Relaxed structures: I-42d ZnSnAs2(110) on C2/m SrBi2O4(100)

1 cell of ZnSnAs2(110) on 2 of SrBi2O4(100), with [1-1-1] along [011]; the film is strained by +4.8% and +3.1% in the plane and −2.0% along its normal. The learned potential PET-MAD placed the film on the substrate, for up to three pairs of terminations. DFT then relaxed up to 6 Å on each side of the interface, with the rest of the substrate held and the rest of the film rigid, and the same atoms of each slab alone.

The interface (22 As, 16 Bi, 32 O, 11 Sn, 8 Sr and 11 Zn atoms), relaxed in r2SCAN+rVV10:
100
Lattice="4.3374 6.0357 0 -4.3374 6.0357 0 0 0 53.76" pbc="T T F"
Bi -2.168 3.102 7.291
Bi 2.169 3.102 7.291
O 0.003 3.734 7.589
O -2.167 5.21 7.635
O 2.171 5.21 7.635
O 0.003 9.77 7.589
Bi -0.001 5.894 7.716
Bi 0 11.93 7.716
O -2.166 8.418 9.185
O 2.171 8.418 9.185
O 0.001 5.843 9.73
O 0.001 11.879 9.73
Sr 0.001 3.428 10.35
Sr 0.001 9.464 10.35
Sr -2.167 6.593 10.871
Sr 2.17 6.593 10.871
O -2.169 4.189 11.499
O 2.169 4.189 11.499
O 0 1.597 12.039
O 0 7.633 12.039
Bi -2.169 4.112 13.514
Bi 2.169 4.112 13.514
O 0 4.797 13.66
O -2.169 6.28 13.667
O 2.169 6.28 13.667
O 0 10.832 13.66
Bi 0 0.891 13.953
Bi 0 6.927 13.953
Bi 0 3.786 16.842
Bi 0 9.822 16.842
O -2.169 4.433 17.128
O 2.169 4.433 17.128
O 0 5.916 17.135
O 0 11.951 17.135
Bi -2.169 6.6 17.281
Bi 2.169 6.6 17.281
O 0 3.08 18.756
O 0 9.115 18.756
O -2.165 6.563 19.296
O 2.168 6.555 19.301
Sr -2.171 4.093 19.834
Sr 2.176 4.141 19.913
Sr 0.024 1.275 20.484
Sr -0.018 7.303 20.482
O -0.083 4.882 20.983
O 0.083 10.936 20.961
O 2.17 8.4 21.714
O -2.152 8.406 21.783
Bi 0.07 4.722 22.994
O 2.176 5.412 22.996
Bi -0.051 10.759 22.98
O 0.083 0.834 23.137
O -0.064 6.861 23.129
Bi 2.176 7.521 23.549
Bi -2.149 7.607 23.706
O -2.147 5.311 24.139
As 0.1 3.24 25.972
As -0.07 9.173 25.951
Sn -2.217 4.601 26.093
Zn 2.273 4.404 26.54
As 2.049 6.38 27.947
Zn -0.052 7.861 28.002
Sn -0.002 1.734 28.091
As -2.081 6.348 28.084
Zn -2.186 4.802 30.039
As 0.076 9.345 29.967
Sn 2.157 4.774 30.061
As -0.104 3.328 30.174
As -2.277 6.345 31.993
Zn -0.012 1.781 32.081
Sn -0.006 7.787 32.087
As 2.259 6.334 32.172
As 0.089 3.317 34.023
Sn -2.176 4.771 34.106
Zn 2.158 4.795 34.114
As -0.106 9.362 34.2
As 2.06 6.345 36.047
Sn -0.006 1.751 36.141
Zn -0.012 7.817 36.135
As -2.079 6.334 36.227
As 0.089 9.352 38.077
Zn -2.179 4.795 38.168
Sn 2.162 4.771 38.16
As -0.106 3.326 38.254
As -2.277 6.345 40.101
Zn -0.012 1.781 40.19
Sn -0.006 7.787 40.195
As 2.259 6.334 40.281
As 0.093 3.312 42.112
Sn -2.167 4.774 42.215
Zn 2.16 4.784 42.202
As -0.098 9.346 42.32
As 2.031 6.383 44.144
Sn -0.009 1.738 44.252
As -2.067 6.36 44.336
Zn -0.021 7.884 44.347
Zn -2.264 4.403 45.792
Sn 2.237 4.386 45.794
As -0.069 3.226 46.415
As 0.05 9.196 46.45

The strained slab of I-42d ZnSnAs2(110) alone (22 As, 11 Sn and 11 Zn atoms), relaxed in r2SCAN+rVV10:
44
Lattice="4.3374 6.0357 0 -4.3374 6.0357 0 0 0 34.56" pbc="T T F"
As 0.057 3.251 7.028
As -0.052 9.2 6.967
Sn -2.248 4.392 7.658
Zn 2.254 4.371 7.654
As 2.071 6.355 9.078
Zn 0.038 7.895 9.074
Sn -0.004 1.749 9.172
As -2.043 6.418 9.27
As 0.085 9.345 11.098
Zn -2.16 4.787 11.212
Sn 2.165 4.785 11.2
As -0.087 3.313 11.295
As -2.266 6.349 13.135
Zn -0.001 1.786 13.223
Sn 0.004 7.792 13.228
As 2.269 6.339 13.314
As 0.1 3.321 15.165
Sn -2.165 4.775 15.248
Zn 2.169 4.8 15.255
As -0.096 9.367 15.341
As 2.071 6.349 17.189
Sn 0.005 1.756 17.282
Zn -0.001 7.822 17.277
As -2.068 6.339 17.368
As 0.1 9.357 19.219
Zn -2.169 4.8 19.309
Sn 2.173 4.775 19.302
As -0.096 3.331 19.396
As -2.266 6.349 21.243
Zn -0.001 1.786 21.331
Sn 0.004 7.792 21.336
As 2.269 6.339 21.422
As 0.103 3.316 23.253
Zn 2.171 4.788 23.343
Sn -2.156 4.779 23.357
As -0.087 9.351 23.461
As 2.042 6.388 25.286
Sn 0.002 1.743 25.393
As -2.056 6.364 25.477
Zn -0.01 7.889 25.488
Zn -2.253 4.407 26.933
Sn 2.248 4.39 26.935
As -0.058 3.23 27.556
As 0.06 9.201 27.592
